Relaxed surfaces of Te23Bi16 (C2/m)

Miller indices refer to the conventional cell with roughly a = 55.0 Å, b = 4.4 Å, c = 15.3 Å, beta = 114.1°. A slab's termination, or an adsorbate's site, needn't be the most stable one. Unless it was free, the lattice is the bulk crystal's, which may come from another functional.

A (20-1) slab (16 Bi and 23 Te atoms), relaxed in r2SCAN+rVV10:
39
Lattice="4.4989 0 0 2.2494 25.4504 0 0 0 30.5808" pbc="T T F"
Te 2.249 8.595 7.151
Bi 4.499 10.513 7.912
Te 2.249 12.745 8.752
Te 4.499 5.283 9.273
Bi 2.249 7.192 9.885
Bi 4.499 14.848 9.945
Te 2.249 16.812 10.557
Te 4.499 9.498 10.799
Te 2.249 2.206 11.552
Bi 2.249 11.569 11.64
Bi 4.499 4.186 12.189
Te 4.499 13.557 12.61
Te 2.249 6.392 13.035
Bi 2.249 15.915 13.52
Te 2.249 24.58 13.756
Bi 4.499 8.582 14.023
Te 4.499 17.731 14.292
Bi 2.249 1.114 14.415
Te 2.249 10.553 14.617
Te 4.499 3.31 15.29
Te 4.499 21.519 15.964
Bi 2.249 5.506 16.166
Te 2.249 14.34 16.289
Bi 2.249 23.489 16.558
Te 4.499 7.492 16.825
Bi 4.499 16.156 17.06
Te 2.249 0.229 17.546
Te 2.249 18.514 17.971
Bi 4.499 2.435 18.392
Bi 4.499 20.502 18.94
Te 2.249 4.415 19.028
Te 2.249 22.573 19.782
Te 4.499 15.259 20.024
Bi 2.249 17.223 20.635
Bi 4.499 24.88 20.695
Te 4.499 1.338 21.308
Te 4.499 19.326 21.828
Bi 2.249 21.558 22.668
Te 4.499 23.476 23.43

A (60-1) slab (64 Bi and 92 Te atoms), relaxed in r2SCAN+rVV10:
156
Lattice="8.9977 0 0 2.2494 43.7217 0 0 0 31.8193" pbc="T T F"
Bi 6.734 3.419 7.323
Te 4.5 38.224 7.347
Te 8.978 38.226 7.346
Bi 2.26 21.677 7.684
Te 4.494 1.849 8.103
Te 8.991 1.867 8.113
Te 4.443 19.863 8.186
Te 9.074 19.863 8.185
Bi 2.243 36.363 8.238
Bi 6.737 36.403 8.234
Te 4.468 34.023 8.794
Te 9.01 34.021 8.794
Bi 6.758 17.207 8.871
Bi 2.259 17.821 9.165
Te 6.745 9.544 9.279
Te 2.245 9.552 9.286
Te 2.242 41.47 9.473
Te 6.739 41.478 9.471
Bi 6.74 31.735 9.634
Bi 2.239 31.883 9.74
Bi 4.49 7.73 9.792
Bi 8.999 7.728 9.791
Te 4.531 15.64 9.83
Te 8.986 15.64 9.831
Te 6.739 4.951 10.155
Bi 4.498 39.617 10.167
Bi 8.982 39.612 10.152
Te 2.246 5.008 10.339
Te 2.259 23.078 10.264
Te 6.758 23.182 10.396
Te 4.507 29.866 10.384
Te 8.971 29.866 10.383
Bi 4.477 2.862 10.841
Bi 8.999 2.877 10.841
Bi 4.651 21.278 11.083
Bi 8.865 21.278 11.082
Te 2.239 37.234 11.073
Te 6.741 37.238 11.082
Te 2.242 0.791 11.66
Te 6.746 0.783 11.741
Te 6.758 18.906 11.743
Bi 4.487 35.126 11.722
Bi 8.991 35.125 11.72
Te 2.259 18.894 11.882
Te 2.24 33.01 12.496
Te 6.739 32.988 12.458
Bi 2.235 42.237 12.501
Bi 6.751 42.251 12.525
Te 4.516 8.064 12.711
Te 8.977 8.061 12.71
Bi 4.526 16.723 12.701
Bi 8.99 16.723 12.701
Bi 2.251 6.027 13.175
Bi 6.747 5.998 13.152
Te 4.496 40.334 13.211
Te 8.99 40.329 13.213
Bi 4.548 30.685 13.374
Bi 8.93 30.686 13.375
Te 2.259 14.779 13.481
Te 6.758 14.803 13.551
Te 4.505 22.316 13.994
Te 9.011 22.316 13.993
Te 4.501 3.857 14.093
Te 8.992 3.871 14.127
Te 2.24 28.817 14.142
Te 6.739 28.855 14.228
Bi 6.758 20.297 14.635
Te 4.481 36.358 14.604
Te 8.996 36.357 14.603
Bi 2.262 1.606 14.742
Bi 6.746 1.584 14.744
Bi 2.259 20.519 14.862
Bi 6.738 34.441 15.466
Bi 2.24 34.544 15.545
Te 2.259 43.34 15.468
Te 6.74 43.342 15.488
Te 4.528 18.15 15.622
Te 8.988 18.15 15.622
Te 4.508 32.198 16.197
Te 8.969 32.198 16.197
Te 6.756 7.006 16.332
Bi 2.259 15.804 16.274
Te 2.24 7.008 16.351
Bi 6.758 15.907 16.354
Bi 2.24 29.829 16.957
Bi 4.501 5.043 17.076
Bi 8.985 5.021 17.077
Te 4.501 13.991 17.216
Te 9.016 13.99 17.215
Bi 6.739 30.051 17.184
Te 6.758 21.493 17.592
Te 2.256 2.755 17.693
Te 6.746 2.77 17.726
Te 2.258 21.531 17.678
Te 4.485 28.032 17.826
Te 8.992 28.032 17.825
Te 6.738 35.545 18.269
Te 2.24 35.569 18.339
Bi 4.567 19.662 18.444
Bi 8.948 19.663 18.446
Bi 8.996 0.599 18.645
Te 4.506 10.019 18.607
Te 9 10.014 18.609
Bi 4.5 0.629 18.668
Bi 4.506 33.625 19.118
Bi 8.971 33.625 19.118
Te 4.52 42.287 19.109
Te 8.981 42.285 19.108
Bi 2.264 8.111 19.318
Bi 6.746 8.097 19.295
Te 2.259 17.338 19.323
Te 6.757 17.36 19.361
Te 2.24 31.454 19.937
Te 4.501 5.843 20.078
Bi 4.506 15.223 20.1
Bi 9.009 15.223 20.097
Te 6.739 31.442 20.076
Te 9.005 5.835 20.159
Te 2.259 13.114 20.746
Te 6.756 13.11 20.737
Bi 4.632 29.07 20.738
Bi 8.846 29.07 20.737
Bi 2.248 3.749 20.978
Bi 6.771 3.765 20.978
Te 4.525 20.482 21.436
Te 8.989 20.482 21.435
Te 6.739 27.166 21.423
Te 9.001 1.618 21.48
Te 2.24 27.27 21.556
Te 4.508 1.676 21.665
Bi 4.514 10.736 21.667
Bi 8.999 10.731 21.652
Te 4.511 34.709 21.989
Te 8.965 34.708 21.989
Bi 4.497 42.62 22.028
Bi 9.007 42.618 22.028
Bi 2.26 18.465 22.079
Bi 6.756 18.613 22.185
Te 2.257 8.878 22.347
Te 6.757 8.87 22.348
Te 2.253 40.796 22.534
Te 6.752 40.804 22.54
Bi 2.239 32.527 22.655
Bi 6.738 33.141 22.949
Te 4.487 16.328 23.026
Te 9.028 16.325 23.025
Bi 6.76 13.945 23.585
Bi 2.256 13.985 23.581
Te 4.423 30.485 23.634
Te 9.054 30.485 23.633
Te 2.256 4.759 23.707
Te 6.753 4.778 23.716
Bi 2.239 28.671 24.135
Bi 4.513 3.207 24.496
Te 4.518 12.122 24.473
Te 8.997 12.124 24.472
